Relaxed surfaces of SF6 (P-3m1)

Miller indices refer to the conventional cell with roughly a = 8.1 Å, c = 4.6 Å. A slab's termination, or an adsorbate's site, needn't be the most stable one. Unless it was free, the lattice is the bulk crystal's, which may come from another functional.

A (11-20) slab (54 F and 9 S atoms), relaxed in r2SCAN+rVV10:
63
Lattice="4.5134 0 0 0 13.8341 0 0 0 23.8134" pbc="T T F"
F 2.905 1.65 6.793
F 1.103 2.953 6.788
F 3.619 6.256 6.786
F 0.894 7.579 6.786
F 3.411 10.881 6.788
F 1.608 12.184 6.793
F 1.08 1.027 7.903
S 2.002 2.303 7.903
F 2.924 3.579 7.903
F 0.935 5.652 7.899
S 0 6.917 7.898
F 3.579 8.183 7.899
F 1.589 10.256 7.903
S 2.511 11.531 7.903
F 3.433 12.807 7.903
F 2.902 1.652 9.019
F 1.098 2.956 9.014
F 3.619 6.256 9.012
F 0.894 7.578 9.012
F 3.415 10.878 9.014
F 1.611 12.182 9.019
F 0.905 0.647 10.794
F 3.4 3.965 10.794
F 1.588 5.258 10.794
F 2.925 8.576 10.794
F 1.114 9.869 10.794
F 3.609 13.187 10.794
S 0 0 11.907
F 3.599 1.28 11.907
F 1.58 3.33 11.907
S 2.494 4.612 11.907
F 3.408 5.893 11.907
F 1.105 7.942 11.907
S 2.02 9.223 11.907
F 2.934 10.504 11.907
F 0.914 12.554 11.907
F 0.905 0.647 13.019
F 3.4 3.965 13.02
F 1.588 5.258 13.02
F 2.925 8.576 13.02
F 1.114 9.869 13.02
F 3.609 13.187 13.019
F 2.902 1.652 14.794
F 1.098 2.956 14.799
F 3.619 6.256 14.802
F 0.894 7.578 14.802
F 3.415 10.878 14.799
F 1.611 12.182 14.794
F 1.08 1.027 15.91
S 2.002 2.303 15.91
F 2.924 3.579 15.91
F 0.935 5.652 15.914
S 0 6.917 15.915
F 3.579 8.183 15.914
F 1.589 10.256 15.91
S 2.511 11.531 15.91
F 3.433 12.807 15.91
F 2.905 1.65 17.021
F 1.103 2.953 17.025
F 3.619 6.256 17.028
F 0.894 7.579 17.028
F 3.411 10.881 17.025
F 1.608 12.184 17.021

A (01-11) slab (54 F and 9 S atoms), relaxed in r2SCAN+rVV10:
63
Lattice="7.9871 0 0 -3.9936 8.2594 0 0 0 24.2258" pbc="T T F"
F -1.112 7.742 6.791
F 1.112 7.742 6.791
F 0 3.234 6.878
F 2.881 5.514 7.593
F 5.106 5.514 7.593
F 1.112 1.513 7.747
F 6.875 1.513 7.747
F 3.994 1.036 7.935
F 0 6.147 7.874
S 0 7.721 7.904
S 0 2.496 8.268
F 3.994 3.915 8.67
S 3.994 5.489 8.706
F 3.994 7.063 8.741
F -1.112 3.479 8.789
F 1.112 3.479 8.789
F -1.113 7.7 9.017
F 1.113 7.7 9.017
F 0 1.76 9.659
F 2.881 5.464 9.819
F 5.106 5.464 9.819
F 2.881 1.944 10.6
F 5.106 1.944 10.6
F 0 5.549 10.665
F -2.881 7.978 11.401
F 2.881 7.978 11.401
F 3.994 0.342 11.674
S 3.994 1.915 11.713
F -1.112 3.909 11.678
F 1.112 3.909 11.678
F 3.994 3.489 11.753
S 0 4.933 12.113
F -1.112 5.957 12.548
F 1.112 5.957 12.548
F 3.994 6.376 12.473
S 3.994 7.95 12.513
F 0 1.265 12.552
F 2.881 1.887 12.825
F 5.107 1.887 12.825
F 0 4.317 13.56
F -2.881 7.922 13.626
F 2.881 7.922 13.626
F 2.881 4.402 14.407
F 5.106 4.402 14.407
F 0 8.106 14.567
F 1.113 2.166 15.209
F 6.874 2.166 15.209
F -1.112 6.387 15.437
F 1.112 6.387 15.437
F 3.994 2.803 15.485
S 3.994 4.377 15.52
F 3.994 5.95 15.556
S 0 7.37 15.958
F 0 0.571 16.291
S 0 2.144 16.322
F 0 3.719 16.352
F 2.881 0.094 16.479
F 5.106 0.094 16.479
F 2.881 4.352 16.632
F 5.106 4.352 16.632
F 0 6.632 17.348
F 1.112 2.124 17.435
F 6.875 2.124 17.435

A (10-10) slab (36 F and 6 S atoms), relaxed in r2SCAN+rVV10:
42
Lattice="4.5134 0 0 0 7.9871 0 0 0 27.6991" pbc="T T F"
F 1.445 0 6.793
F 3.271 1.113 7.407
F 3.271 6.874 7.407
S 2.373 0 8.063
F 1.475 1.113 8.72
F 1.475 6.874 8.72
F 0.895 3.994 9.091
F 3.301 0 9.335
F 3.591 2.881 9.726
F 3.591 5.107 9.726
S 4.496 3.994 10.372
F 0.887 2.881 11.019
F 0.887 5.106 11.019
F 1.072 0 11.421
F 3.582 3.994 11.653
F 2.894 1.113 12.051
F 2.894 6.874 12.051
S 1.99 0 12.699
F 1.086 1.113 13.348
F 1.086 6.874 13.348
F 1.607 3.994 13.72
F 2.907 0 13.979
F 3.428 2.88 14.351
F 3.428 5.107 14.351
S 2.523 3.994 15
F 1.619 2.881 15.649
F 1.619 5.107 15.649
F 0.931 0 16.046
F 3.441 3.994 16.278
F 3.626 1.113 16.68
F 3.626 6.875 16.68
S 0.017 0 17.327
F 0.923 1.113 17.973
F 0.923 6.874 17.973
F 1.213 3.994 18.365
F 3.618 0 18.608
F 3.039 2.88 18.979
F 3.039 5.107 18.979
S 2.14 3.994 19.636
F 1.243 2.881 20.292
F 1.243 5.107 20.292
F 3.068 3.994 20.906

A (21-30) slab (72 F and 12 S atoms), relaxed in r2SCAN+rVV10:
84
Lattice="4.5134 0 0 0 21.132 0 0 0 25.6152" pbc="T T F"
F 1.502 20.06 6.791
F 3.321 18.799 7.011
F 0.883 15.523 7.646
F 3.327 20.899 7.748
F 3.591 14.246 7.888
S 2.423 19.635 7.994
F 1.517 18.372 8.241
F 1.092 10.986 8.529
F 3.573 16.35 8.616
F 2.9 9.715 8.782
S 4.491 15.096 8.859
F 1.523 20.472 8.978
F 0.896 13.842 9.104
F 3.343 19.21 9.198
F 1.598 6.462 9.401
F 2.909 11.819 9.508
F 3.408 5.191 9.644
S 1.992 10.562 9.748
F 0.878 15.945 9.831
F 1.075 9.305 9.987
F 3.586 14.668 10.073
F 0.929 1.94 10.267
F 3.418 7.294 10.374
F 3.642 0.658 10.526
S 2.503 6.036 10.615
F 1.084 11.409 10.714
F 1.589 4.778 10.857
F 2.892 10.138 10.968
F 1.094 18.534 11.162
F 3.624 2.762 11.251
F 2.907 17.265 11.399
S 0.035 1.511 11.489
F 1.598 6.881 11.587
F 0.958 0.26 11.728
F 3.409 5.611 11.83
F 1.599 14.012 12.03
F 2.918 19.368 12.128
F 3.412 12.743 12.268
S 2.005 18.11 12.373
F 0.94 2.363 12.453
F 1.092 16.852 12.619
F 3.653 1.083 12.71
F 0.86 9.483 12.905
F 3.422 14.846 12.997
F 3.574 8.203 13.163
S 2.509 13.588 13.242
F 1.102 18.955 13.347
F 1.596 12.33 13.487
F 2.915 17.686 13.585
F 1.104 4.955 13.785
F 3.556 10.306 13.887
F 2.915 3.685 14.028
S 4.479 9.055 14.126
F 1.607 14.433 14.217
F 0.889 7.804 14.364
F 3.42 13.164 14.453
F 1.621 0.428 14.648
F 2.925 5.788 14.758
F 3.43 20.289 14.901
S 2.01 4.53 15
F 0.871 9.908 15.09
F 1.095 3.272 15.241
F 3.585 8.626 15.348
F 0.927 17.03 15.542
F 3.438 1.261 15.628
F 3.636 15.753 15.784
S 2.521 0.004 15.867
F 1.106 5.375 15.972
F 1.604 19.879 16.107
F 2.915 4.104 16.214
F 1.17 12.488 16.417
F 3.617 17.856 16.511
F 2.99 11.226 16.637
F 1.614 0.851 16.834
S 0.022 16.602 16.756
F 0.94 15.348 17
F 3.421 20.712 17.086
F 2.996 13.326 17.374
S 2.091 12.063 17.621
F 0.922 17.452 17.727
F 1.187 10.799 17.868
F 3.63 16.175 17.97
F 1.192 12.899 18.605
F 3.012 11.638 18.824

A (0001) slab (54 F and 9 S atoms), relaxed in r2SCAN+rVV10 with the first 27 atoms held:
63
Lattice="7.9871 0 0 -3.9936 6.9171 0 0 0 26.9501" pbc="T T F"
F 0 1.285 11.123
F -2.881 6.275 11.123
F 2.881 6.275 11.123
F -1.113 3.969 11.313
F 1.113 3.969 11.313
F 0 5.896 11.313
F 2.88 1.663 11.813
F 5.107 1.663 11.813
F 3.994 3.591 11.813
S 0 4.611 12.222
S 3.994 2.306 12.722
F 0 3.326 13.131
F -1.113 5.254 13.131
F 1.113 5.254 13.131
F 3.994 1.021 13.631
F 2.881 2.948 13.631
F 5.106 2.948 13.631
F 1.113 0.642 13.821
F 6.874 0.642 13.821
F 3.994 5.632 13.821
S 0 0 14.729
F 0 1.285 15.637
F -2.881 6.275 15.637
F 2.881 6.275 15.637
F -1.113 3.969 15.827
F 1.113 3.969 15.827
F 0 5.896 15.827
F -1.112 3.969 6.783
F 1.112 3.969 6.783
F 0 5.896 6.783
F 2.881 1.663 7.308
F 5.106 1.663 7.308
F 3.994 3.59 7.308
S 0 4.611 7.692
S 3.994 2.306 8.216
F 0 3.326 8.6
F -1.113 5.254 8.6
F 1.113 5.254 8.6
F 3.994 1.021 9.126
F 2.881 2.948 9.126
F 5.106 2.948 9.126
F 1.112 0.642 9.307
F 6.875 0.642 9.307
F 3.994 5.633 9.307
S 0 0 10.215
F 2.881 1.663 16.328
F 5.107 1.663 16.328
F 3.994 3.591 16.328
S 0 4.611 16.736
S 3.994 2.306 17.237
F 0 3.326 17.645
F -1.113 5.254 17.645
F 1.113 5.254 17.645
F 3.994 1.021 18.146
F 2.881 2.948 18.146
F 5.106 2.948 18.146
F 1.112 0.642 18.341
F 6.875 0.642 18.341
F 3.994 5.633 18.341
S 0 0 19.251
F 0 1.286 20.158
F -2.88 6.274 20.158
F 2.88 6.274 20.158

A (10-11) slab (54 F and 9 S atoms), relaxed in r2SCAN+rVV10:
63
Lattice="7.9871 0 0 3.9936 8.2594 0 0 0 25.7649" pbc="T T F"
F 7.987 8.116 6.767
F 6.875 6.482 7.789
F 9.1 6.482 7.789
F 6.874 2.641 7.917
F 9.101 2.641 7.917
S 7.987 7.509 8.218
F 3.994 6.354 8.426
F 2.88 0.277 8.647
F 5.107 0.277 8.647
F 7.987 0.947 8.837
S 7.987 2.51 9.021
F 7.987 4.072 9.206
F 2.88 4.743 9.483
F 5.107 4.743 9.483
F 7.987 6.903 9.671
S 3.994 5.779 9.89
F 6.875 2.379 10.127
F 9.1 2.379 10.127
F 5.106 6.815 10.298
F 10.868 6.815 10.298
F 3.994 2.231 10.598
F 3.994 5.202 11.355
F 2.881 0.612 11.645
F 5.106 0.612 11.645
F 6.874 5.023 11.774
F 9.1 5.023 11.774
S 3.994 1.646 12.059
F 7.987 0.544 12.245
F 2.88 2.68 12.471
F 5.107 2.68 12.471
F 7.987 3.365 12.756
S 7.987 4.933 12.882
F 7.987 6.501 13.009
F 5.107 7.186 13.294
F 10.867 7.186 13.294
F 3.994 1.062 13.52
S 3.994 8.22 13.706
F 6.874 4.843 13.991
F 9.1 4.843 13.991
F 1.113 0.994 14.12
F 6.875 0.994 14.12
F 3.994 4.664 14.41
F 3.994 7.635 15.167
F 2.881 3.051 15.467
F 5.106 3.051 15.467
F 6.875 7.487 15.638
F 9.1 7.487 15.638
S 3.994 4.087 15.875
F 7.987 2.963 16.094
F 2.88 5.123 16.282
F 5.107 5.123 16.282
F 7.987 5.793 16.559
S 7.987 7.356 16.744
F 3.994 0.659 16.928
F 1.113 1.329 17.118
F 6.874 1.329 17.118
F 3.994 3.511 17.339
S 7.987 2.356 17.547
F 6.874 7.225 17.848
F 9.101 7.225 17.848
F 6.875 3.383 17.976
F 9.1 3.383 17.976
F 7.987 1.75 18.998

A (10-12) slab (90 F and 15 S atoms), relaxed in r2SCAN+rVV10:
105
Lattice="7.9871 0 0 0 14.5518 0 0 0 25.6621" pbc="T T F"
F 0 12.024 6.68
F 1.113 10.232 7.388
F 6.874 10.232 7.388
F 0 0.288 7.475
F 1.113 2.217 7.47
F 6.874 2.217 7.47
F 0 7.38 7.574
S 0 11.163 7.996
F 1.112 5.578 8.26
F 6.875 5.578 8.26
S 0 1.577 8.379
F 1.112 12.095 8.607
F 6.875 12.095 8.607
F 3.994 5.315 8.884
S 0 6.503 8.88
F 1.112 0.937 9.29
F 6.875 0.937 9.29
F 0 2.865 9.283
F 0 10.3 9.313
F 1.114 7.427 9.499
F 6.874 7.427 9.499
F 2.88 3.525 9.598
F 5.107 3.525 9.598
F 3.994 0.691 9.749
F 3.994 8.126 9.717
F 2.881 10.054 9.682
F 5.106 10.054 9.682
S 3.994 4.459 10.204
F 0 5.626 10.187
F 2.881 13.447 10.453
F 5.106 13.447 10.453
S 3.994 9.428 10.602
F 2.881 5.394 10.811
F 5.106 5.394 10.811
F 0 13.269 11.094
S 3.994 14.379 11.064
F 3.994 3.601 11.524
F 2.881 8.803 11.522
F 5.106 8.803 11.522
F 3.994 10.731 11.485
F 2.88 0.758 11.675
F 5.107 0.758 11.675
F 1.114 11.467 11.78
F 6.873 11.467 11.78
F 1.113 3.415 11.905
F 6.874 3.415 11.905
F 0 1.487 11.962
F 0 8.639 11.957
S 0 12.391 12.4
F 3.994 13.515 12.379
F 1.112 6.835 12.641
F 6.875 6.835 12.641
S 0 2.8 12.831
F 1.112 13.316 13.021
F 6.875 13.316 13.021
F 3.994 6.636 13.283
S 0 7.76 13.263
F 0 4.113 13.7
F 0 11.512 13.705
F 1.113 2.185 13.757
F 6.874 2.185 13.757
F 1.114 8.684 13.882
F 6.873 8.684 13.882
F 2.88 4.842 13.988
F 5.107 4.842 13.988
F 3.994 1.999 14.139
F 2.881 11.348 14.141
F 5.106 11.348 14.141
F 3.994 9.42 14.177
S 3.994 5.772 14.598
F 0 6.883 14.568
F 2.881 0.206 14.851
F 5.106 0.206 14.851
S 3.994 10.723 15.06
F 2.881 6.704 15.209
F 5.106 6.704 15.209
S 3.994 1.14 15.458
F 0 14.525 15.475
F 3.994 4.908 15.913
F 3.994 12.025 15.945
F 2.881 10.097 15.98
F 5.106 10.097 15.98
F 2.88 2.074 16.064
F 5.107 2.074 16.064
F 1.114 12.724 16.163
F 6.874 12.724 16.163
F 0 9.852 16.349
F 0 2.734 16.379
F 1.112 4.663 16.372
F 6.875 4.663 16.372
F 3.994 0.284 16.778
S 0 13.649 16.782
F 1.112 8.056 17.055
F 6.875 8.056 17.055
S 0 4.023 17.283
F 1.112 0.022 17.402
F 6.875 0.022 17.402
S 0 8.988 17.666
F 0 12.772 18.088
F 1.113 3.383 18.192
F 6.874 3.383 18.192
F 0 5.311 18.187
F 1.113 9.919 18.274
F 6.874 9.919 18.274
F 0 8.128 18.982

A (12-31) slab (90 F and 15 S atoms), relaxed in r2SCAN+rVV10 with the first 41 atoms held:
105
Lattice="9.1742 0 0 -0.9641 12.0146 0 0 0 25.7452" pbc="T T F"
S 5.966 1.987 10.862
F 3.035 11.102 10.855
F 0.47 3.889 10.954
F 7.781 5.105 11.024
F 3.928 9.07 10.996
F 6.455 7.764 11.325
F 1.703 0.93 11.367
F 6.413 0.6 11.457
F 4.55 1.816 11.528
F 0.545 6.001 11.655
F 3.224 4.475 11.828
F 8.393 8.66 11.955
F 6.53 9.876 12.026
F 2.066 9.545 12.116
F 6.488 2.711 12.158
F 9.015 1.406 12.487
F 5.162 5.37 12.459
F 3.299 6.586 12.529
S 6.977 8.489 12.621
F -0.23 11.388 12.628
S 1.256 0.837 12.873
F 1.778 2.301 13.118
S 3.746 5.2 13.124
F 7.424 7.102 13.216
F 2.672 0.268 13.258
F 5.561 8.318 13.286
F 8.657 4.143 13.629
F 4.234 10.977 13.587
F 4.193 3.813 13.72
F 2.33 5.029 13.79
F 7.499 9.214 13.917
F 1.004 7.688 14.091
F 6.173 11.873 14.217
F 5.273 1.074 14.288
F 0.81 0.744 14.378
F 4.268 5.924 14.421
F 6.795 4.618 14.75
F 2.941 8.583 14.721
F 1.078 9.799 14.791
F 7.688 2.586 14.89
S 4.756 11.702 14.883
F 1.7 1.293 6.784
F 5.181 6.561 6.804
F 6.671 10.014 7.284
F 3.646 2.179 7.397
F 1.792 3.409 7.462
F 3.29 6.903 7.928
F -0.553 10.896 7.893
F 7.733 0.113 7.971
F 4.281 4.912 7.998
S 2.232 2.026 8.069
S 4.729 6.389 8.301
F 5.178 7.865 8.606
S 7.21 10.741 8.571
F 2.671 0.642 8.678
F 0.817 1.873 8.742
F 6.169 5.875 8.676
F 8.676 4.552 9.063
F 2.957 9.735 9.103
F 7.651 9.354 9.17
F 5.798 10.587 9.25
F 2.764 2.761 9.356
F 5.445 1.263 9.566
F 1.44 5.446 9.693
F 4.28 6.218 9.8
F -0.422 6.663 9.762
F 7.748 11.469 9.859
F 7.382 2.157 10.195
F 1.096 10.207 10.228
F 5.52 3.373 10.266
S 0.023 5.276 10.358
F 1.992 8.175 10.363
S 2.513 9.639 10.61
S 8.21 4.049 15.135
F 8.73 5.514 15.382
S 1.525 8.413 15.387
F 0.452 3.482 15.517
F 5.203 10.315 15.479
F 3.341 11.532 15.55
F 2.975 2.219 15.886
F 6.443 7.471 15.946
F 1.971 7.026 15.983
F 0.109 8.243 16.052
F 6.242 0.411 16.179
F 7.959 10.928 16.389
F 4.925 3.102 16.496
F 7.766 3.953 16.642
F 3.072 4.334 16.575
F 2.046 9.137 16.683
F 0.731 11.816 17.003
F 9.016 1.032 17.067
F 5.544 5.823 17.139
F 4.554 7.814 17.07
S 3.513 2.947 17.174
S 5.993 7.3 17.444
F 6.442 8.777 17.747
S -0.684 11.662 17.676
F 3.954 1.561 17.774
F 7.433 6.786 17.818
F 2.102 2.793 17.852
F -0.244 10.279 18.283
F 7.077 11.51 18.348
F 4.051 3.675 18.461
F 5.542 7.128 18.941
F 0.813 0.381 18.961

A (02-21) slab (72 F and 12 S atoms), relaxed in r2SCAN+rVV10:
84
Lattice="7.9871 0 0 -3.9936 11.3724 0 0 0 25.1802" pbc="T T F"
F 2.881 2.651 6.77
F 5.106 2.651 6.77
F 0 0.141 6.852
F 3.994 4.486 7.359
S 3.994 2.985 7.831
F -1.112 8.007 8.003
F 1.112 8.007 8.003
F 3.994 1.484 8.304
F -2.881 10.238 8.297
F 2.881 10.238 8.297
S 3.994 11.344 8.416
F 1.112 1.078 8.536
F 6.875 1.078 8.536
F 0 9.852 8.565
F 2.881 3.32 8.893
F 5.106 3.32 8.893
S 0 8.358 9.059
F 2.882 6.253 9.545
F 5.106 6.253 9.545
F 0 3.694 9.625
F 0 6.864 9.555
F 3.994 11.175 9.981
F 3.994 8.088 10.132
F -1.113 8.708 10.116
F 1.113 8.708 10.116
S 3.994 6.587 10.606
F 2.881 0.237 10.763
F 5.106 0.237 10.763
F 1.112 2.47 11.116
F 6.875 2.47 11.116
F 3.994 5.086 11.079
S 0 3.58 11.194
F 3.994 2.078 11.337
F -1.113 4.689 11.275
F 1.113 4.689 11.275
F 2.881 6.921 11.668
F 5.107 6.921 11.668
S 3.994 0.58 11.822
F -2.88 9.824 12.3
F 2.88 9.824 12.3
F 0 10.455 12.309
F 0 7.281 12.416
F 0 3.467 12.764
F 0 0.292 12.872
F 2.88 0.924 12.88
F 5.107 0.924 12.88
S 3.994 10.168 13.358
F 2.881 3.826 13.512
F 5.107 3.826 13.512
F 3.994 8.67 13.843
F -1.113 6.059 13.906
F 1.113 6.059 13.906
S 0 7.168 13.986
F 3.994 5.662 14.101
F -1.112 8.278 14.064
F 1.112 8.278 14.064
F -2.881 10.511 14.417
F 2.881 10.511 14.417
S 3.994 4.161 14.574
F 3.994 2.659 15.048
F 1.113 2.04 15.064
F 6.874 2.04 15.064
F 0 10.945 15.199
F 0 3.884 15.625
F 2.882 4.495 15.636
F 5.106 4.495 15.636
F 0 7.054 15.555
S 0 2.39 16.121
F 2.881 7.427 16.287
F 5.106 7.427 16.287
F 0 0.896 16.615
F -1.112 9.67 16.644
F 1.112 9.67 16.644
S 0 10.776 16.764
F 2.881 0.51 16.883
F 5.106 0.51 16.883
F 3.994 9.264 16.876
F 1.112 2.74 17.177
F 6.875 2.74 17.177
S 3.994 7.762 17.349
F 3.994 6.261 17.822
F 0 10.607 18.328
F 2.881 8.097 18.41
F 5.106 8.097 18.41

A (21-31) slab (90 F and 15 S atoms), relaxed in r2SCAN+rVV10:
105
Lattice="9.1742 0 0 0.9641 12.0146 0 0 0 26.6661" pbc="T T F"
F 4.902 10.603 6.764
F 2.647 2.483 7.418
F 8.667 8.005 7.767
F 6.776 11.069 7.868
F 5.882 9.036 8.003
F 0.743 3.424 8.086
F 2.646 4.573 8.182
S 5.364 10.499 8.264
F 4.846 11.963 8.524
S 2.155 3.185 8.737
F 3.951 9.929 8.659
F 1.369 8.477 8.865
F 6.24 1.801 9.036
F 9.643 6.446 9.019
F 1.665 1.797 9.293
S 9.13 7.914 9.267
F 3.567 2.948 9.391
F 8.616 9.381 9.515
F 5.008 5.723 9.735
F 7.716 7.351 9.67
F 5.827 10.396 9.765
F 1.663 3.886 10.058
F 1.732 11.225 10.076
F 8.097 2.277 10.164
F 7.206 0.241 10.294
F 3.049 6.591 10.337
S 6.68 1.704 10.543
F 4.903 7.809 10.502
F 6.155 3.167 10.79
F 9.593 7.822 10.769
F 5.264 1.131 10.922
S 4.445 6.403 11.038
F 3.601 11.712 11.181
F 8.454 5.003 11.333
F 2.712 9.677 11.339
F 3.985 4.998 11.575
S 2.189 11.142 11.579
F 5.84 6.215 11.739
F 0.702 0.593 11.819
F 7.202 8.933 12.035
F 9.95 10.573 11.977
F 7.122 1.608 12.05
F 2.999 2.434 12.324
F 3.882 7.084 12.34
F 1.148 5.481 12.443
F 9.425 3.449 12.596
F 5.255 9.816 12.652
S 8.907 4.916 12.837
F 7.113 11.033 12.762
F 8.387 6.382 13.078
F 2.646 11.059 13.083
F 7.492 4.349 13.231
S 6.661 9.639 13.333
F 4.867 2.913 13.435
F 3.972 0.881 13.588
F 1.503 8.218 13.583
S 3.452 2.347 13.829
F 6.21 8.244 13.904
F 8.068 9.461 14.014
F 2.934 3.814 14.07
F 2.037 1.782 14.223
F 8.477 0.179 14.326
F 9.36 4.829 14.342
F 5.236 5.655 14.616
F 6.121 10.345 14.631
F 3.373 8.704 14.689
F 2.483 6.67 14.847
F 6.519 1.048 14.927
F 8.373 2.265 15.091
S 1.96 8.135 15.087
F 3.905 2.26 15.333
F 1.437 9.6 15.327
F 9.722 7.565 15.485
S 7.914 0.86 15.628
F 7.095 6.131 15.745
F 6.204 4.095 15.876
F 3.73 11.455 15.897
S 5.678 5.559 16.123
F 8.42 11.468 16.164
F 0.136 0.671 16.329
F 5.153 7.022 16.372
F 4.262 4.986 16.502
F 1.522 3.377 16.608
F 2.417 8.053 16.59
F 7.351 1.54 16.931
F 7.496 8.881 16.901
F 5.607 11.927 16.996
F 4.707 9.896 17.151
F 8.792 4.315 17.275
F 1.519 5.466 17.374
S 4.193 11.364 17.399
F 2.716 0.816 17.647
F 6.119 5.462 17.631
F 2.78 10.8 17.801
S 1.03 4.078 17.929
F 9.371 9.349 18.007
F 8.477 7.315 18.142
S 7.959 8.778 18.403
F 0.539 2.69 18.484
F 2.442 3.839 18.58
F 7.441 10.241 18.663
F 6.547 8.208 18.798
F 4.656 11.272 18.899
F 0.538 4.78 19.248
F 8.421 8.674 19.902

A (30-32) slab (126 F and 21 S atoms), relaxed in r2SCAN+rVV10:
147
Lattice="7.9871 0 0 0 19.3578 0 0 0 26.7304" pbc="T T F"
F 3.994 0.084 6.76
F 3.994 6.81 7.081
F 1.113 3.039 7.336
F 6.874 3.039 7.336
F 2.881 18.052 8.095
F 5.106 18.052 8.095
F 0 4.723 8.273
S 3.994 19.145 8.305
S 0 3.159 8.442
F 2.881 5.451 8.448
F 5.107 5.451 8.448
F 0 11.305 8.359
F 2.88 0.881 8.514
F 5.107 0.881 8.514
F 0 1.594 8.611
S 3.994 6.549 8.633
F 0 18.068 8.743
F 2.881 7.646 8.817
F 5.106 7.646 8.817
F 2.88 14.332 8.961
F 5.107 14.332 8.961
F 1.112 3.278 9.549
F 6.875 3.278 9.549
F 1.113 9.921 9.699
F 6.874 9.921 9.699
S 0 11.015 9.905
F 3.994 18.849 9.85
F 3.994 3.197 10.02
F 3.994 15.979 9.959
F 1.113 12.109 10.11
F 6.874 12.109 10.11
S 3.994 14.409 10.07
F 1.113 16.703 10.102
F 6.874 16.703 10.102
F 3.994 6.287 10.185
F 3.994 12.839 10.181
S 0 17.8 10.293
F 3.994 9.983 10.367
F 1.112 18.897 10.484
F 6.875 18.897 10.484
F 1.113 6.191 10.631
F 6.874 6.191 10.631
F 2.881 14.487 11.18
F 5.106 14.487 11.18
F 2.881 1.825 11.373
F 5.106 1.825 11.373
F 0 10.725 11.452
S 3.994 2.921 11.569
F 0 7.876 11.565
F 0 14.432 11.648
S 0 6.312 11.737
F 2.88 8.619 11.727
F 5.107 8.619 11.727
F 2.88 4.016 11.763
F 5.107 4.016 11.763
F 0 17.53 11.844
F 0 4.748 11.909
S 3.994 9.716 11.917
F 0 1.897 11.982
F 2.881 10.813 12.107
F 5.106 10.813 12.107
F 2.881 17.443 12.261
F 5.106 17.443 12.261
F 1.113 6.433 12.843
F 6.874 6.433 12.843
F 1.113 13.063 13.005
F 6.875 13.063 13.005
F 3.994 2.645 13.118
S 0 14.16 13.198
F 3.994 19.134 13.183
F 1.113 0.529 13.341
F 6.874 0.529 13.341
F 3.994 6.339 13.263
F 1.113 15.256 13.39
F 6.874 15.256 13.39
S 3.994 17.572 13.365
S 0 1.625 13.533
F 3.994 9.447 13.467
F 3.994 16.009 13.548
F 3.994 13.141 13.612
F 1.113 2.722 13.725
F 6.875 2.722 13.725
F 1.113 9.352 13.888
F 6.874 9.352 13.888
F 2.881 17.7 14.47
F 5.106 17.7 14.47
F 2.881 4.972 14.624
F 5.106 4.972 14.624
F 0 13.888 14.748
S 3.994 6.07 14.814
F 0 11.037 14.821
F 0 17.613 14.887
F 2.88 7.166 15.003
F 5.107 7.166 15.003
S 0 9.473 14.993
F 2.88 11.769 14.967
F 5.107 11.769 14.967
F 0 1.353 15.082
F 0 7.909 15.165
S 3.994 12.864 15.162
F 0 5.06 15.279
F 2.881 13.961 15.357
F 5.106 13.961 15.357
F 2.881 1.298 15.55
F 5.106 1.298 15.55
F 1.113 9.594 16.099
F 6.874 9.594 16.099
F 1.112 16.246 16.247
F 6.875 16.246 16.247
F 3.994 5.802 16.364
S 0 17.343 16.438
F 3.994 2.946 16.55
F 3.994 9.498 16.545
F 1.113 3.676 16.621
F 6.874 3.676 16.621
F 1.113 18.44 16.628
F 6.874 18.44 16.628
S 3.994 1.376 16.661
F 3.994 12.588 16.711
S 0 4.77 16.826
F 3.994 19.164 16.771
F 3.994 16.294 16.88
F 1.113 5.864 17.031
F 6.874 5.864 17.031
F 1.112 12.508 17.182
F 6.875 12.508 17.182
F 2.88 1.454 17.77
F 5.107 1.454 17.77
F 2.881 8.139 17.913
F 5.106 8.139 17.913
F 0 17.075 17.988
S 3.994 9.236 18.098
F 0 14.191 18.119
F 2.88 14.905 18.216
F 5.107 14.905 18.216
F 2.881 10.334 18.283
F 5.107 10.334 18.283
S 0 12.627 18.289
F 0 4.48 18.372
S 3.994 15.998 18.426
F 0 11.062 18.457
F 2.881 17.091 18.635
F 5.106 17.091 18.635
F 1.113 12.746 19.394
F 6.874 12.746 19.394
F 3.994 8.976 19.649
F 3.994 15.701 19.971
